Relaxed structures: I4/mcm W5Si3(110) on P42/nmc Nb4O5(100)

2 cells of W5Si3(110) on 2 of Nb4O5(100), with [001] along [001]; the film is strained by −2.1% and −2.5% in the plane and +2.1% along its normal. The learned potential PET-MAD placed the film on the substrate, for up to three pairs of terminations. DFT then relaxed up to 6 Å on each side of the interface, with the rest of the substrate held and the rest of the film rigid, and the same atoms of each slab alone.

The interface (32 Nb, 40 O, 24 Si and 40 W atoms), relaxed in r2SCAN+rVV10:
136
Lattice="4.8001 0 0 0 13.2895 0 0 0 40.32" pbc="T T F"
O 4.723 1.556 6.809
O 4.726 5.09 6.803
O 4.723 8.201 6.809
O 4.726 11.735 6.803
Nb 3.835 3.324 7.134
Nb 3.835 9.969 7.134
O 2.402 1.931 7.277
O 2.403 4.71 7.281
O 2.402 8.576 7.277
O 2.403 11.355 7.281
Nb 3.421 0 7.407
Nb 3.421 6.645 7.407
Nb 1.032 1.339 8.625
Nb 1.031 5.304 8.625
Nb 1.032 7.984 8.625
Nb 1.031 11.949 8.625
O 0.034 3.32 8.751
O 0.034 9.965 8.751
Nb 3.414 0.003 10.019
Nb 3.414 6.647 10.019
O 2.407 1.884 10.102
O 2.407 4.763 10.104
O 2.407 8.529 10.102
O 2.407 11.408 10.104
O 0.012 1.435 10.562
O 0.011 5.211 10.561
O 0.012 8.079 10.562
O 0.011 11.856 10.561
Nb 3.792 3.323 10.698
Nb 3.792 9.968 10.698
O 2.4 0 11.997
Nb 1.415 1.964 11.997
Nb 1.415 4.681 11.997
O 2.4 6.645 11.997
Nb 1.415 8.609 11.997
Nb 1.415 11.325 11.997
O 0 1.418 13.414
Nb 3.816 3.322 13.355
O 0 5.227 13.414
O 0 8.062 13.414
Nb 3.816 9.967 13.355
O 0 11.872 13.414
O 2.393 1.902 13.908
O 2.407 4.736 13.886
Nb 3.383 6.641 13.933
O 2.407 8.546 13.884
O 2.397 11.382 13.906
Nb 3.384 13.286 13.957
Nb 0.971 1.373 15.332
Nb 1.016 5.283 15.311
Nb 1.005 8.023 15.303
Nb 1.006 11.946 15.339
O 4.717 3.331 15.419
O 4.738 9.986 15.415
Nb 3.467 6.636 16.646
O 2.49 8.592 16.629
O 2.414 1.905 16.703
O 2.457 4.714 16.678
Nb 3.397 13.288 16.662
O 2.431 11.378 16.752
O 0.069 5.242 17.195
O 0.048 8.075 17.241
O 0.046 11.914 17.239
O 4.753 1.442 17.27
Nb 3.832 3.363 17.348
Nb 3.866 9.999 17.333
O 2.25 6.613 18.251
Nb 1.5 1.887 18.619
Nb 1.562 8.45 18.577
O 2.299 13.268 18.615
Nb 1.443 4.799 18.785
Nb 1.392 11.314 18.763
Si 3.864 4.514 19.762
Si 3.761 11.017 19.775
Si 0.07 1.19 20.733
W 2.518 13.135 20.682
W 0.194 9.116 20.817
W 2.604 2.594 20.874
W 0.214 6.49 20.894
Si 2.647 7.784 20.868
W 0.201 12.161 21.667
W 0.271 3.513 21.759
W 2.584 5.473 21.754
W 2.51 10.157 21.758
W 1.401 1.177 23.135
Si 2.588 12.219 23.133
W 3.807 1.157 23.184
Si 2.648 3.436 23.199
Si 0.203 5.562 23.202
W 1.388 7.844 23.207
W 3.781 7.823 23.235
Si 0.148 10.109 23.153
W 0.205 3.529 24.559
W 2.598 5.493 24.572
W 2.587 10.197 24.552
W 0.2 12.126 24.554
Si 0.219 1.183 25.486
Si 2.584 7.845 25.518
W 2.596 2.52 25.604
W 0.2 6.507 25.609
W 0.196 9.165 25.604
W 2.6 13.152 25.609
Si 1.398 4.513 26.639
Si 3.798 4.512 26.638
Si 1.398 11.157 26.638
Si 3.798 11.158 26.639
W 0.198 2.519 27.669
W 2.599 6.508 27.668
W 2.598 9.164 27.669
W 0.199 13.152 27.668
Si 2.598 1.192 27.774
Si 0.198 7.837 27.774
W 2.599 3.54 28.704
W 0.2 5.488 28.704
W 0.199 10.185 28.704
W 2.6 12.133 28.704
W 1.404 1.194 30.08
W 3.792 1.19 30.082
Si 0.218 3.451 30.08
Si 2.579 5.578 30.08
W 1.392 7.835 30.082
W 3.804 7.838 30.08
Si 2.618 10.096 30.08
Si 0.179 12.223 30.08
W 2.662 3.522 31.501
W 0.136 5.508 31.499
W 0.262 10.167 31.501
W 2.536 12.152 31.499
W 0.233 2.557 32.421
W 2.572 6.477 32.421
W 2.633 9.202 32.421
W 0.172 13.122 32.421
Si 2.603 1.192 32.549
Si 0.203 7.837 32.549
Si 1.399 4.517 33.527
Si 3.799 11.162 33.527

The strained slab of I4/mcm W5Si3(110) alone (24 Si and 40 W atoms), relaxed in r2SCAN+rVV10:
64
Lattice="4.8001 0 0 0 13.2895 0 0 0 26.88" pbc="T T F"
Si 3.859 4.536 6.555
Si 3.86 11.181 6.554
Si 0.352 1.215 7.485
Si 2.568 7.857 7.485
W 2.727 2.583 7.69
W 0.193 6.487 7.689
W 0.192 9.228 7.688
W 2.727 13.132 7.688
W 0.357 3.585 8.546
W 2.561 5.487 8.546
W 2.562 10.229 8.545
W 0.357 12.133 8.545
W 1.478 1.213 9.974
W 3.898 1.211 9.977
Si 2.702 3.463 10.004
Si 0.218 5.609 10.005
W 1.441 7.859 9.974
W 3.821 7.86 9.976
Si 0.22 10.11 10.002
Si 2.7 12.251 10.004
W 0.264 3.553 11.351
W 2.656 5.519 11.352
W 2.653 10.197 11.351
W 0.267 12.164 11.353
Si 0.27 1.213 12.301
Si 2.65 7.859 12.301
W 2.658 2.542 12.405
W 0.261 6.529 12.41
W 0.258 9.187 12.405
W 2.661 13.174 12.41
Si 1.459 4.535 13.44
Si 3.86 4.534 13.439
Si 1.46 11.179 13.439
Si 3.859 11.18 13.44
W 0.259 2.541 14.47
W 2.661 6.529 14.469
W 2.659 9.186 14.47
W 0.261 13.174 14.469
Si 2.659 1.214 14.575
Si 0.259 7.859 14.575
W 2.661 3.562 15.505
W 0.261 5.51 15.505
W 0.261 10.207 15.505
W 2.661 12.155 15.505
W 1.466 1.215 16.881
W 3.853 1.212 16.883
Si 0.28 3.473 16.881
Si 2.64 5.6 16.881
W 1.453 7.857 16.883
W 3.866 7.86 16.881
Si 2.68 10.118 16.881
Si 0.24 12.245 16.881
W 2.724 3.544 18.302
W 0.197 5.529 18.3
W 0.324 10.189 18.302
W 2.597 12.174 18.3
W 0.294 2.579 19.222
W 2.633 6.499 19.222
W 2.694 9.223 19.222
W 0.233 13.144 19.222
Si 2.665 1.214 19.351
Si 0.265 7.859 19.351
Si 1.46 4.539 20.328
Si 3.86 11.184 20.328

The interface (32 Nb, 40 O, 24 Si and 40 W atoms), relaxed in r2SCAN+rVV10:
136
Lattice="4.8001 0 0 0 13.2895 0 0 0 40.32" pbc="T T F"
O 4.723 1.556 6.931
O 4.726 5.09 6.925
O 4.723 8.201 6.931
O 4.726 11.735 6.925
Nb 3.835 3.324 7.256
Nb 3.835 9.969 7.256
O 2.402 1.931 7.399
O 2.403 4.71 7.403
O 2.402 8.576 7.399
O 2.403 11.355 7.403
Nb 3.421 0 7.528
Nb 3.421 6.645 7.528
Nb 1.032 1.339 8.747
Nb 1.031 5.304 8.747
Nb 1.032 7.984 8.747
Nb 1.031 11.949 8.747
O 0.034 3.32 8.873
O 0.034 9.965 8.873
Nb 3.414 0.003 10.141
Nb 3.414 6.647 10.141
O 2.407 1.884 10.224
O 2.407 4.763 10.226
O 2.407 8.529 10.224
O 2.407 11.408 10.226
O 0.012 1.435 10.684
O 0.011 5.211 10.683
O 0.012 8.079 10.684
O 0.011 11.856 10.683
Nb 3.792 3.323 10.82
Nb 3.792 9.968 10.82
O 2.4 0 12.119
Nb 1.415 1.964 12.119
Nb 1.415 4.681 12.119
O 2.4 6.645 12.119
Nb 1.415 8.609 12.119
Nb 1.415 11.325 12.119
O 0 1.418 13.536
Nb 3.816 3.322 13.477
O 0 5.227 13.536
O 0 8.062 13.536
Nb 3.816 9.967 13.477
O 0 11.872 13.536
O 2.408 1.89 13.999
O 2.391 4.734 14.04
Nb 3.383 6.628 14.027
O 2.409 8.538 13.994
O 2.394 11.37 14.042
Nb 3.386 13.265 14.089
Nb 0.976 1.39 15.404
Nb 1.008 8.047 15.408
O 4.753 3.38 15.523
Nb 1.019 5.3 15.497
O 0.016 10.012 15.471
Nb 0.987 11.919 15.478
O 2.507 1.984 16.654
Nb 3.478 6.701 16.707
O 2.503 8.644 16.75
Nb 3.391 0.031 16.783
O 2.475 4.866 16.959
O 2.396 11.414 16.951
O 4.799 1.463 17.253
O 0.005 8.22 17.266
O 0.017 5.266 17.424
O 0.009 11.877 17.396
Nb 3.873 3.339 17.576
Nb 3.798 10.077 17.56
Nb 1.51 2.148 18.475
Nb 1.534 8.189 18.544
O 1.954 0.096 18.671
Nb 1.464 5.41 18.832
O 3.1 6.821 18.763
Nb 1.402 11.485 19.006
Si 3.926 2.182 20.284
W 3.808 10.084 20.337
W 1.543 0.671 20.65
W 3.77 7.438 20.555
W 1.519 3.571 20.667
Si 1.376 8.989 20.779
W 3.893 4.536 21.503
W 1.389 6.508 21.49
W 3.925 13.148 21.604
W 1.472 11.254 21.682
W 0.284 2.218 22.913
W 2.7 2.217 22.911
Si 3.87 11.047 22.89
Si 1.488 4.507 22.961
Si 3.84 6.571 22.957
W 0.247 8.824 23.038
W 2.656 8.82 22.992
Si 1.496 13.272 23.044
W 3.878 4.554 24.347
W 1.47 6.519 24.369
W 1.484 11.174 24.388
W 3.885 13.132 24.351
Si 3.888 2.208 25.266
Si 1.48 8.846 25.32
W 1.486 0.884 25.391
W 1.483 3.544 25.371
W 3.866 7.531 25.409
W 3.872 10.198 25.391
Si 0.277 5.536 26.43
Si 2.677 5.535 26.43
Si 0.277 12.18 26.43
Si 2.676 12.181 26.43
W 3.878 0.886 27.46
W 3.876 3.542 27.461
W 1.478 7.531 27.46
W 1.476 10.187 27.461
Si 1.477 2.215 27.566
Si 3.877 8.86 27.566
W 1.478 4.564 28.493
W 3.877 6.51 28.492
W 3.879 11.209 28.493
W 1.477 13.154 28.492
W 0.279 2.215 29.864
W 2.674 2.216 29.864
Si 3.879 4.476 29.887
Si 1.475 6.598 29.888
W 0.274 8.86 29.864
W 2.679 8.859 29.864
Si 1.479 11.121 29.887
Si 3.875 13.243 29.888
W 1.477 4.525 31.296
W 3.875 6.55 31.295
W 3.877 11.169 31.296
W 1.475 13.195 31.295
W 3.878 0.873 32.255
Si 1.477 2.215 32.32
W 3.873 3.561 32.253
W 1.478 7.518 32.255
Si 3.877 8.86 32.32
W 1.473 10.206 32.253
Si 0.27 5.539 33.407
Si 2.673 5.542 33.414
Si 0.273 12.187 33.414
Si 2.671 12.184 33.407

The strained slab of I4/mcm W5Si3(110) alone (24 Si and 40 W atoms), relaxed in r2SCAN+rVV10:
64
Lattice="4.8001 0 0 0 13.2895 0 0 0 26.88" pbc="T T F"
Si 3.916 2.236 6.947
Si 1.516 8.881 6.947
W 1.516 0.945 7.228
W 1.516 3.527 7.229
W 3.916 7.59 7.228
W 3.916 10.172 7.229
W 3.916 4.657 8.001
W 1.516 6.461 8.001
W 1.516 11.301 8.001
W 3.916 13.106 8.001
W 0.304 2.236 9.464
W 2.728 2.236 9.464
Si 1.516 4.482 9.499
Si 3.916 6.635 9.499
W 0.327 8.881 9.463
W 2.704 8.881 9.465
Si 3.916 11.127 9.499
Si 1.516 13.28 9.499
W 3.916 4.578 10.82
W 1.516 6.54 10.821
W 1.516 11.222 10.82
W 3.916 13.184 10.821
Si 3.916 2.236 11.788
Si 1.515 8.881 11.788
W 1.516 0.911 11.894
W 1.516 3.561 11.892
W 3.916 7.556 11.894
W 3.916 10.206 11.893
Si 0.316 5.558 12.919
Si 2.716 5.557 12.918
Si 0.316 12.202 12.918
Si 2.716 12.203 12.919
W 3.917 0.908 13.948
W 3.916 3.564 13.95
W 1.517 7.553 13.948
W 1.516 10.209 13.95
Si 1.516 2.237 14.055
Si 3.916 8.882 14.055
W 1.518 4.586 14.982
W 3.916 6.532 14.981
W 3.918 11.231 14.982
W 1.516 13.176 14.981
W 0.318 2.236 16.353
W 2.713 2.238 16.353
Si 3.919 4.498 16.376
Si 1.514 6.62 16.377
W 0.313 8.882 16.353
W 2.718 8.881 16.353
Si 1.519 11.143 16.376
Si 3.914 13.265 16.377
W 1.516 4.547 17.785
W 3.914 6.572 17.784
W 3.916 11.191 17.785
W 1.514 13.217 17.784
W 3.917 0.895 18.744
W 3.912 3.583 18.742
W 1.517 7.54 18.744
W 1.512 10.227 18.742
Si 1.516 2.237 18.809
Si 3.916 8.882 18.809
Si 0.31 5.561 19.896
Si 2.713 5.564 19.903
Si 0.313 12.209 19.903
Si 2.71 12.206 19.896

The interface (32 Nb, 40 O, 24 Si and 40 W atoms), relaxed in r2SCAN+rVV10:
136
Lattice="4.8001 0 0 0 13.2895 0 0 0 40.32" pbc="T T F"
O 4.723 1.556 7.044
O 4.726 5.09 7.038
O 4.723 8.201 7.044
O 4.726 11.735 7.038
Nb 3.835 3.324 7.369
Nb 3.835 9.969 7.369
O 2.402 1.931 7.512
O 2.403 4.71 7.516
O 2.402 8.576 7.512
O 2.403 11.355 7.516
Nb 3.421 0 7.642
Nb 3.421 6.645 7.642
Nb 1.032 1.339 8.861
Nb 1.031 5.304 8.86
Nb 1.032 7.984 8.861
Nb 1.031 11.949 8.86
O 0.034 3.32 8.987
O 0.034 9.965 8.987
Nb 3.414 0.003 10.255
O 2.407 1.884 10.337
O 2.407 4.763 10.339
Nb 3.414 6.647 10.255
O 2.407 8.529 10.337
O 2.407 11.408 10.339
O 0.012 1.435 10.797
O 0.011 5.211 10.796
O 0.012 8.079 10.797
O 0.011 11.856 10.796
Nb 3.792 3.323 10.934
Nb 3.792 9.968 10.934
O 2.4 0 12.232
Nb 1.415 1.964 12.232
Nb 1.415 4.681 12.232
O 2.4 6.645 12.232
Nb 1.415 8.609 12.232
Nb 1.415 11.325 12.232
O 0 1.418 13.65
Nb 3.816 3.322 13.59
O 0 5.227 13.65
O 0 8.062 13.65
Nb 3.816 9.967 13.59
O 0 11.872 13.65
Nb 3.384 0.001 14.143
O 2.397 1.901 14.116
O 2.394 4.738 14.14
O 2.395 8.551 14.14
O 2.397 11.39 14.114
Nb 3.386 6.644 14.175
Nb 0.993 1.383 15.545
Nb 0.992 11.906 15.543
Nb 0.99 5.257 15.582
Nb 0.99 8.03 15.581
O 4.75 3.332 15.682
O 4.751 9.956 15.676
O 2.497 1.954 16.845
O 2.498 11.337 16.835
Nb 3.444 13.288 16.818
Nb 3.456 6.643 16.875
O 2.436 4.746 16.975
O 2.437 8.539 16.97
O 4.797 1.423 17.481
O 0.012 5.234 17.546
O 0.013 8.053 17.543
O 4.799 11.867 17.477
Nb 3.805 3.359 17.714
Nb 3.804 9.931 17.708
O 2.45 6.646 18.628
O 2.452 13.281 18.634
Nb 1.539 1.759 18.732
Nb 1.537 11.496 18.728
Nb 1.491 4.933 18.979
Nb 1.492 8.362 18.97
Si 0.269 3.214 20.41
Si 2.756 3.22 20.39
Si 0.27 10.067 20.415
Si 2.758 10.062 20.398
W 3.908 5.328 21.433
Si 1.486 6.642 21.353
W 3.909 7.955 21.432
W 1.513 11.967 21.547
Si 3.92 13.287 21.488
W 1.514 1.32 21.553
W 3.901 2.311 22.547
W 1.519 4.298 22.462
W 1.519 8.985 22.464
W 3.901 10.976 22.55
W 0.313 6.642 23.842
W 2.698 6.642 23.829
W 0.278 -0.001 23.929
Si 1.495 2.252 23.893
Si 3.902 4.411 23.855
Si 3.902 8.874 23.854
Si 1.496 11.036 23.892
W 2.698 13.288 23.907
W 1.494 4.306 25.247
W 1.494 8.981 25.247
W 3.89 2.358 25.275
W 3.891 10.928 25.276
Si 1.49 6.643 26.198
Si 3.89 13.288 26.198
W 1.489 1.327 26.301
W 3.893 5.314 26.306
W 3.889 7.971 26.301
W 1.492 11.958 26.306
Si 0.29 3.32 27.336
Si 2.691 3.319 27.335
Si 0.29 9.964 27.335
Si 2.691 9.965 27.336
W 3.892 1.325 28.357
W 1.492 5.316 28.355
W 1.492 7.97 28.357
W 3.892 11.961 28.355
Si 3.89 6.643 28.453
Si 1.49 13.288 28.453
W 1.493 2.341 29.407
W 3.892 4.301 29.407
W 3.893 8.985 29.407
W 1.492 10.945 29.407
Si 1.489 4.374 30.748
Si 3.889 11.019 30.748
W 2.682 0 30.78
Si 3.895 2.268 30.751
W 0.282 6.644 30.78
W 2.704 6.642 30.778
Si 1.495 8.913 30.751
W 0.303 13.287 30.778
W 1.494 2.297 32.162
W 3.891 4.351 32.157
W 3.894 8.941 32.162
W 1.491 10.995 32.157
W 3.892 1.275 33.019
W 1.492 5.367 33.02
W 1.492 7.92 33.019
W 3.892 12.012 33.02
Si 1.49 -0.001 33.271
Si 3.89 6.644 33.271

The strained slab of I4/mcm W5Si3(110) alone (24 Si and 40 W atoms), relaxed in r2SCAN+rVV10:
64
Lattice="4.8001 0 0 0 13.2895 0 0 0 26.88" pbc="T T F"
Si 0.261 3.312 7.031
Si 2.661 3.312 7.031
Si 0.261 9.957 7.031
Si 2.661 9.957 7.031
Si 1.461 6.634 8.042
Si 3.861 13.279 8.041
W 1.46 1.318 8.166
W 3.861 5.305 8.165
W 3.861 7.963 8.166
W 1.461 11.95 8.165
W 3.861 2.312 9.124
W 1.461 4.312 9.124
W 1.461 8.956 9.124
W 3.861 10.957 9.124
Si 1.461 2.235 10.51
Si 3.861 4.39 10.511
W 0.271 6.634 10.504
W 2.651 6.634 10.505
Si 3.861 8.88 10.51
Si 1.46 11.035 10.511
W 0.25 13.279 10.505
W 2.671 13.279 10.504
W 3.861 2.343 11.884
W 1.461 4.28 11.886
W 1.46 8.988 11.885
W 3.861 10.925 11.886
Si 1.46 6.634 12.827
Si 3.86 13.279 12.827
W 1.459 1.318 12.93
W 3.863 5.305 12.935
W 3.859 7.962 12.93
W 1.463 11.949 12.935
Si 0.261 3.311 13.964
Si 2.661 3.31 13.963
Si 0.261 9.955 13.963
Si 2.661 9.956 13.964
W 3.862 1.316 14.985
W 1.462 5.307 14.984
W 1.462 7.961 14.985
W 3.862 11.952 14.984
Si 3.86 6.634 15.081
Si 1.46 13.279 15.081
W 1.463 2.332 16.036
W 3.862 4.292 16.036
W 3.863 8.976 16.036
W 1.462 10.936 16.036
Si 3.865 2.26 17.38
Si 1.46 4.365 17.377
W 0.252 6.635 17.409
W 2.674 6.633 17.407
Si 1.465 8.904 17.38
Si 3.86 11.01 17.377
W 0.274 13.278 17.407
W 2.652 13.28 17.409
W 1.464 2.288 18.791
W 3.862 4.341 18.786
W 3.864 8.932 18.791
W 1.462 10.986 18.786
W 3.862 1.266 19.648
W 1.462 5.358 19.649
W 1.462 7.91 19.648
W 3.862 12.003 19.649
Si 3.86 6.635 19.9
Si 1.46 13.28 19.9
